Relaxed structures: P3121 GeO2(10-10) on Cm ScAl3N4(010) [wurtzite (11-20)]

2 cells of GeO2(10-10) on 1 of ScAl3N4(010), with [0001] along [001]; the film is strained by +2.6% and −1.0% in the plane and −0.1% along its normal. The learned potential PET-MAD placed the film on the substrate, for up to three pairs of terminations. DFT then relaxed up to 6 Å on each side of the interface, with the rest of the substrate held and the rest of the film rigid, and the same atoms of each slab alone.

The interface (36 Al, 30 Ge, 48 N, 60 O and 12 Sc atoms), relaxed in r2SCAN+rVV10:
186
Lattice="5.592 0 0 0.0003 10.1111 0 0 0 51.84" pbc="T T F"
Sc 2.716 4.989 6.753
N 4.553 9.406 6.834
N 4.642 4.471 7.036
N 2.858 1.934 7.119
N 2.779 6.927 7.114
Al 3.014 0.13 7.203
Al 4.407 7.66 7.238
Al 4.484 2.709 7.33
N 1.727 4.414 8.447
Sc 0.026 10.06 8.429
Al 5.574 5.096 8.526
N 0.006 2.033 8.624
Al 1.829 2.548 8.574
N 0.002 7.06 8.581
Al 1.869 7.601 8.569
N 2.005 9.515 8.567
Sc 2.772 5.04 10.105
N 4.581 9.48 10.105
Al 2.841 0.035 10.173
N 2.82 2.008 10.178
Al 4.686 2.615 10.215
N 4.776 4.523 10.17
N 2.784 7.117 10.193
Al 4.636 7.603 10.199
N 0.002 2.079 11.759
Al 1.863 2.544 11.759
N 1.758 4.414 11.759
Al 0.037 5.108 11.759
N 0.039 7.068 11.759
Al 1.907 7.681 11.759
N 1.998 9.583 11.759
Sc 0.002 10.11 11.759
Al 2.833 0.052 13.36
N 2.835 2.012 13.36
Al 4.702 2.625 13.36
N 4.794 4.527 13.36
Sc 2.797 5.054 13.36
N 2.798 7.134 13.36
Al 4.659 7.6 13.36
N 4.554 9.47 13.36
N 0.002 2.079 14.961
Al 1.863 2.544 14.961
N 1.758 4.414 14.961
Al 0.037 5.108 14.961
N 0.039 7.068 14.96
Al 1.907 7.681 14.961
N 1.998 9.583 14.96
Sc 0.002 10.11 14.961
Al 2.833 0.052 16.561
N 2.835 2.012 16.561
Al 4.702 2.625 16.561
N 4.794 4.527 16.561
Sc 2.797 5.054 16.561
N 2.798 7.134 16.561
Al 4.659 7.6 16.561
N 4.554 9.47 16.561
N 0.002 2.079 18.162
Al 1.863 2.544 18.162
N 1.758 4.414 18.162
Al 0.037 5.108 18.162
N 0.039 7.068 18.162
Al 1.907 7.681 18.162
N 1.998 9.583 18.162
Sc 0.002 10.11 18.162
N 4.774 4.517 19.736
N 2.809 7.117 19.732
Al 2.847 0.055 19.763
N 2.817 2.016 19.77
Al 4.688 2.606 19.754
Sc 2.786 5.038 19.767
Al 4.659 7.619 19.75
N 4.584 9.49 19.801
Al 0.002 5.118 21.315
Al 1.919 7.673 21.313
N 5.552 2.04 21.351
Al 1.808 2.517 21.371
N 1.716 4.399 21.364
N 0.04 7.089 21.351
N 2.035 9.569 21.355
Sc 0.027 10.08 21.462
Al 4.598 2.582 22.907
N 4.71 4.487 22.854
N 2.827 7.051 22.857
Al 4.642 7.664 22.936
Al 2.871 0.027 22.961
N 2.746 1.991 22.992
Sc 2.739 4.99 22.961
N 4.636 9.53 23.148
Al 5.537 5.089 24.378
Al 1.882 7.549 24.407
N 1.998 9.379 24.416
N 5.481 2.15 24.473
N 0.051 6.991 24.453
N 1.605 4.426 24.61
Al 1.787 2.464 24.66
Sc 0.024 10.009 25.062
O 3.16 3.077 25.833
O 2.729 6.704 25.786
O 4.527 5.123 25.878
O 1.564 1.21 25.968
Ge 2.686 4.842 26.023
O 4.189 8.733 25.989
Ge 4.739 2.39 26.123
Ge 4.594 7.031 26.07
Ge 2.707 9.921 26.08
O 4.208 0.773 26.532
O 1.395 9.039 26.957
O 5.374 3 27.61
O 2.014 4.805 27.62
O 5.348 6.932 27.682
Ge 0.949 8.058 28.317
Ge 1.235 3.482 28.434
O 2.356 2.177 28.759
O 2.436 7.29 28.799
O 0.409 9.115 29.604
O 0.601 4.196 29.886
O 3.376 4.908 30.06
O 3.365 9.98 30.062
Ge 2.845 1.514 30.297
Ge 2.855 6.556 30.313
Ge 4.698 4.019 30.767
Ge 4.698 9.074 30.767
O 4.195 2.368 31.016
O 4.195 7.424 31.016
O 1.443 1.639 31.33
O 1.443 6.694 31.33
O 5.188 4.663 32.31
O 5.188 9.719 32.31
Ge 0.984 0.611 32.66
Ge 0.984 5.666 32.66
O 2.375 4.661 33.01
O 2.375 9.717 33.01
O 0.504 1.625 33.989
O 0.505 6.681 33.989
O 3.373 2.38 34.308
O 3.373 7.436 34.308
Ge 2.855 4.024 34.563
Ge 2.855 9.08 34.563
Ge 4.698 1.491 35.029
Ge 4.698 6.547 35.029
O 4.195 4.896 35.279
O 4.195 9.952 35.279
O 1.443 4.167 35.592
O 1.443 9.222 35.592
O 5.188 2.135 36.572
O 5.188 7.191 36.572
Ge 0.984 3.138 36.922
Ge 0.984 8.194 36.922
O 2.375 2.133 37.272
O 2.375 7.189 37.272
O 0.505 4.153 38.251
O 0.505 9.209 38.251
O 3.373 4.908 38.571
O 3.374 9.963 38.571
Ge 2.855 1.497 38.825
Ge 2.855 6.552 38.825
Ge 4.698 4.019 39.291
Ge 4.698 9.074 39.291
O 4.195 2.368 39.541
O 4.195 7.424 39.541
O 1.443 1.639 39.855
O 1.443 6.694 39.855
O 5.202 4.655 40.835
O 5.202 9.711 40.835
Ge 1.033 0.555 41.157
Ge 1.033 5.61 41.157
O 2.428 4.543 41.316
O 2.428 9.599 41.316
O 0.663 1.394 42.62
O 3.524 2.217 42.65
O 0.663 6.45 42.62
O 3.524 7.273 42.65
Ge 2.923 3.846 42.826
Ge 2.923 8.902 42.826
O 4.164 4.706 43.698
O 4.164 9.761 43.698
O 1.491 3.763 43.857
O 1.491 8.819 43.857
Ge 3.859 1.3 44.136
Ge 3.859 6.356 44.136
Ge 1.045 2.109 44.172
Ge 1.046 7.165 44.172
O 2.363 1.368 45.054
O 5.166 1.959 45.078
O 2.363 6.423 45.054
O 5.166 7.015 45.078

The strained slab of P3121 GeO2(10-10) alone (30 Ge and 60 O atoms), relaxed in r2SCAN+rVV10:
90
Lattice="5.592 0 0 0.0003 10.1111 0 0 0 33.6" pbc="T T F"
O 0.87 1.321 7.069
O 4.293 3.513 7.087
O 3.141 6.322 7.177
O 3.713 0.829 7.65
Ge 4.983 2.034 7.785
Ge 2.081 0.382 8.007
Ge 3.451 4.765 8.005
O 2.228 8.646 8.113
O 1.821 4.258 8.511
Ge 3.615 7.287 8.624
O 5.034 8.306 8.859
O 4.309 5.675 9.264
O 5.312 2.548 9.422
O 1.268 0.277 9.547
Ge 0.99 8.624 9.691
Ge 1.167 3.425 9.899
O 2.381 7.324 10.154
O 2.533 2.401 10.288
O 0.555 4.3 11.274
O 0.589 8.841 11.389
O 3.44 10.017 11.435
O 3.279 4.895 11.644
Ge 2.85 1.528 11.761
Ge 2.837 6.574 11.782
Ge 4.693 4.029 12.232
Ge 4.693 9.084 12.232
O 4.19 2.378 12.482
O 4.19 7.434 12.482
O 1.438 1.649 12.795
O 1.438 6.704 12.795
O 5.184 4.673 13.775
O 5.184 9.729 13.775
Ge 0.979 0.62 14.126
Ge 0.979 5.676 14.126
O 2.37 4.671 14.475
O 2.37 9.726 14.475
O 0.5 1.635 15.454
O 0.5 6.691 15.454
O 3.369 2.39 15.774
O 3.369 7.446 15.774
Ge 2.85 4.034 16.029
Ge 2.85 9.09 16.029
Ge 4.693 1.501 16.494
Ge 4.693 6.557 16.494
O 4.19 4.906 16.744
O 4.19 9.962 16.744
O 1.438 4.177 17.058
O 1.438 9.232 17.058
O 5.183 2.145 18.038
O 5.184 7.201 18.038
Ge 0.979 3.148 18.388
Ge 0.979 8.204 18.388
O 2.37 2.143 18.738
O 2.37 7.199 18.738
O 0.5 4.163 19.717
O 0.5 9.219 19.717
O 3.369 4.918 20.036
O 3.369 9.973 20.036
Ge 2.85 1.506 20.291
Ge 2.85 6.562 20.291
Ge 4.693 4.029 20.757
Ge 4.693 9.084 20.757
O 4.19 2.378 21.006
O 4.19 7.434 21.006
O 1.438 1.649 21.32
O 1.438 6.704 21.32
O 5.197 4.665 22.3
O 5.197 9.721 22.3
Ge 1.028 0.565 22.622
Ge 1.028 5.62 22.622
O 2.423 4.553 22.782
O 2.424 9.609 22.782
O 0.658 1.404 24.085
O 3.519 2.227 24.115
O 0.659 6.46 24.085
O 3.519 7.283 24.115
Ge 2.918 3.856 24.291
Ge 2.918 8.912 24.291
O 4.159 4.716 25.163
O 4.159 9.771 25.163
O 1.486 3.773 25.322
O 1.486 8.829 25.322
Ge 3.854 1.31 25.602
Ge 1.041 2.119 25.637
Ge 3.854 6.366 25.602
Ge 1.041 7.175 25.637
O 2.358 1.378 26.52
O 5.161 1.969 26.544
O 2.358 6.433 26.52
O 5.161 7.025 26.544

The interface (36 Al, 30 Ge, 48 N, 60 O and 12 Sc atoms), relaxed in r2SCAN+rVV10:
186
Lattice="5.592 0 0 0.0003 10.1111 0 0 0 53.76" pbc="T T F"
Sc 2.716 4.989 7.27
N 4.553 9.406 7.351
N 2.858 1.934 7.636
N 4.642 4.471 7.554
N 2.779 6.927 7.631
Al 3.014 0.13 7.721
Al 4.484 2.709 7.848
Al 4.407 7.66 7.755
Sc 0.026 10.06 8.946
N 1.727 4.414 8.965
Al 5.574 5.096 9.044
N 0.006 2.033 9.142
Al 1.829 2.548 9.091
N 0.002 7.06 9.099
Al 1.869 7.601 9.087
N 2.005 9.515 9.085
Sc 2.772 5.04 10.623
N 4.581 9.48 10.623
Al 2.841 0.035 10.691
N 2.82 2.008 10.695
Al 4.686 2.615 10.732
N 4.776 4.523 10.688
N 2.784 7.117 10.71
Al 4.636 7.603 10.716
N 0.002 2.079 12.277
Al 1.863 2.544 12.277
N 1.758 4.414 12.277
Al 0.037 5.108 12.277
N 0.039 7.068 12.277
Al 1.907 7.681 12.277
N 1.998 9.583 12.277
Sc 0.002 10.11 12.277
Al 2.833 0.052 13.877
N 2.835 2.012 13.877
Al 4.702 2.625 13.877
N 4.794 4.527 13.877
Sc 2.797 5.054 13.877
N 2.798 7.134 13.877
Al 4.659 7.6 13.877
N 4.554 9.47 13.877
N 0.002 2.079 15.478
Al 1.863 2.544 15.478
N 1.758 4.414 15.478
Al 0.037 5.108 15.478
N 0.039 7.068 15.478
Al 1.907 7.681 15.478
N 1.998 9.583 15.478
Sc 0.002 10.11 15.478
Al 2.833 0.052 17.079
N 2.835 2.012 17.079
Al 4.702 2.625 17.079
N 4.794 4.527 17.079
Sc 2.797 5.054 17.079
N 2.798 7.134 17.079
Al 4.659 7.6 17.079
N 4.554 9.47 17.079
N 0.002 2.079 18.68
Al 1.863 2.544 18.68
N 1.758 4.414 18.68
Al 0.037 5.108 18.68
N 0.039 7.068 18.68
Al 1.907 7.681 18.68
N 1.998 9.583 18.68
Sc 0.002 10.11 18.68
N 2.837 2.005 20.248
Al 4.697 2.613 20.246
Al 2.834 0.04 20.294
N 4.784 4.526 20.267
Sc 2.797 5.051 20.288
N 2.796 7.127 20.284
Al 4.658 7.616 20.28
N 4.577 9.492 20.333
N 0.025 2.046 21.769
Al 1.86 2.529 21.817
N 1.771 4.42 21.922
Al 0.03 5.111 21.863
N 0.015 7.07 21.857
Al 1.882 7.639 21.886
N 1.984 9.543 21.91
Sc 5.577 10.099 22.009
N 2.882 1.992 23.355
Al 4.751 2.549 23.39
N 4.791 4.452 23.427
Al 2.816 0.034 23.479
Sc 2.811 4.981 23.532
N 2.798 7.052 23.511
Al 4.643 7.593 23.507
N 4.521 9.457 23.668
N 0.197 1.81 24.706
Al 1.866 2.454 24.892
N 0.07 6.965 24.881
Al 5.548 5.149 25.001
Al 1.736 7.573 24.989
N 1.923 9.435 25.137
N 1.692 4.315 25.259
Sc 5.408 0.05 25.396
O 2.996 1.839 26.16
O 4.43 4.815 26.324
Ge 2.501 0.242 26.582
Ge 2.729 4.851 26.607
O 2.053 6.569 26.881
O 3.905 9.543 27.327
O 0.968 0.616 27.406
O 0.204 3.236 28.117
O 2.844 4.21 28.242
O 0.59 8.43 28.311
Ge 1.058 6.762 28.383
Ge 0.782 1.74 28.759
Ge 4.539 4.28 28.756
O 5.204 5.896 28.804
Ge 4.802 9.365 28.862
O 5.13 0.819 29.579
O 2.317 1.671 29.568
O 2.205 6.505 29.667
O 4.059 8.59 30.203
O 4.283 3.695 30.413
Ge 2.882 2.741 30.844
Ge 2.733 7.671 30.829
O 1.476 3.718 31.211
O 1.415 8.756 31.201
O 3.334 1.712 32.176
O 3.334 6.768 32.176
O 0.465 0.958 32.496
O 0.465 6.013 32.496
Ge 0.983 4.369 32.751
Ge 0.983 9.425 32.751
Ge 4.732 1.847 33.216
Ge 4.733 6.902 33.216
O 5.236 3.497 33.466
O 5.236 8.553 33.466
O 2.395 4.227 33.78
O 2.396 9.282 33.78
O 4.242 1.202 34.76
O 4.242 6.258 34.76
Ge 2.854 0.199 35.11
Ge 2.855 5.255 35.11
O 1.463 1.205 35.46
O 1.464 6.26 35.46
O 3.334 4.24 36.439
O 3.334 9.296 36.439
O 0.465 3.486 36.758
O 0.465 8.541 36.758
Ge 0.983 1.841 37.013
Ge 0.983 6.897 37.013
Ge 4.732 4.375 37.479
Ge 4.733 9.43 37.479
O 5.235 0.969 37.728
O 5.236 6.025 37.728
O 2.395 1.699 38.042
O 2.396 6.754 38.042
O 4.242 3.73 39.022
O 4.242 8.786 39.022
Ge 2.855 2.727 39.372
Ge 2.855 7.783 39.372
O 1.463 3.732 39.722
O 1.464 8.788 39.722
O 3.334 1.712 40.701
O 3.334 6.768 40.701
O 0.465 0.958 41.02
O 0.465 6.013 41.02
Ge 0.983 4.369 41.275
Ge 0.983 9.425 41.275
Ge 4.705 1.81 41.747
Ge 4.705 6.865 41.747
O 5.314 3.429 42.051
O 5.315 8.484 42.051
O 2.411 4.288 42.292
O 2.412 9.344 42.292
O 4.083 1.203 43.239
O 4.084 6.258 43.239
Ge 2.838 0.071 43.814
Ge 2.838 5.127 43.814
O 0.854 0.323 44.095
O 0.854 5.379 44.095
O 3.805 3.825 44.585
O 3.805 8.881 44.585
Ge 5.336 4.315 45.148
Ge 5.336 9.37 45.148
O 2.785 0.972 45.481
O 2.785 6.027 45.481
Ge 1.133 1.401 45.612
O 0.865 3.073 45.557
Ge 1.134 6.457 45.612
O 0.865 8.128 45.557
O 5.501 0.442 46.483
O 5.501 5.498 46.483

The strained slab of P3121 GeO2(10-10) alone (30 Ge and 60 O atoms), relaxed in r2SCAN+rVV10:
90
Lattice="5.592 0 0 0.0003 10.1111 0 0 0 33.6" pbc="T T F"
O 1.416 1.408 7.037
O 1.417 6.464 7.037
O 4.208 1.966 7.061
O 4.209 7.021 7.061
Ge 2.887 1.24 7.945
Ge 2.888 6.296 7.945
Ge 0.106 2.051 7.982
Ge 0.107 7.107 7.982
O 3.321 4.639 8.29
O 3.321 9.695 8.289
O 0.403 3.7 8.429
O 0.403 8.756 8.429
Ge 4.767 4.567 9.307
Ge 4.767 9.623 9.307
O 5.377 1.139 9.474
O 2.512 1.968 9.496
O 5.377 6.195 9.474
O 2.513 7.024 9.495
O 4.278 3.87 10.818
O 4.278 8.926 10.818
Ge 2.887 2.798 10.963
Ge 2.887 7.854 10.963
O 1.452 3.732 11.294
O 1.452 8.787 11.294
O 3.299 1.706 12.265
O 3.299 6.761 12.265
O 0.43 0.951 12.584
O 0.431 6.006 12.584
Ge 0.949 4.362 12.839
Ge 0.949 9.418 12.839
Ge 4.698 1.84 13.305
Ge 4.698 6.896 13.305
O 5.201 3.49 13.554
O 5.201 8.546 13.554
O 2.361 4.22 13.868
O 2.361 9.275 13.868
O 4.207 1.196 14.848
O 4.208 6.251 14.848
Ge 2.82 0.193 15.198
Ge 2.82 5.248 15.198
O 1.429 1.198 15.548
O 1.429 6.253 15.548
O 3.299 4.234 16.527
O 3.3 9.289 16.527
O 0.43 3.479 16.846
O 0.431 8.534 16.846
Ge 0.949 1.835 17.101
Ge 0.949 6.89 17.101
Ge 4.698 4.368 17.567
Ge 4.698 9.423 17.567
O 5.201 0.963 17.817
O 5.201 6.018 17.817
O 2.361 1.692 18.13
O 2.361 6.748 18.13
O 4.208 3.724 19.11
O 4.208 8.779 19.11
Ge 2.82 2.721 19.46
Ge 2.82 7.776 19.46
O 1.429 3.726 19.81
O 1.429 8.781 19.81
O 3.299 1.706 20.789
O 3.299 6.761 20.789
O 0.43 0.951 21.109
O 0.431 6.006 21.109
Ge 0.949 4.362 21.363
Ge 0.949 9.418 21.363
Ge 4.67 1.803 21.835
Ge 4.671 6.858 21.835
O 5.28 3.422 22.14
O 5.28 8.478 22.14
O 2.377 4.281 22.381
O 2.377 9.337 22.381
O 4.049 1.196 23.327
O 4.049 6.251 23.327
Ge 2.804 0.064 23.902
Ge 2.804 5.12 23.902
O 0.819 0.317 24.183
O 0.819 5.372 24.183
O 3.77 3.818 24.674
O 3.77 8.874 24.674
Ge 5.301 4.308 25.236
Ge 5.301 9.364 25.236
O 2.751 0.965 25.569
O 0.83 3.066 25.645
O 2.751 6.021 25.569
O 0.831 8.121 25.645
Ge 1.099 1.394 25.7
Ge 1.099 6.45 25.7
O 5.467 0.435 26.572
O 5.467 5.491 26.572
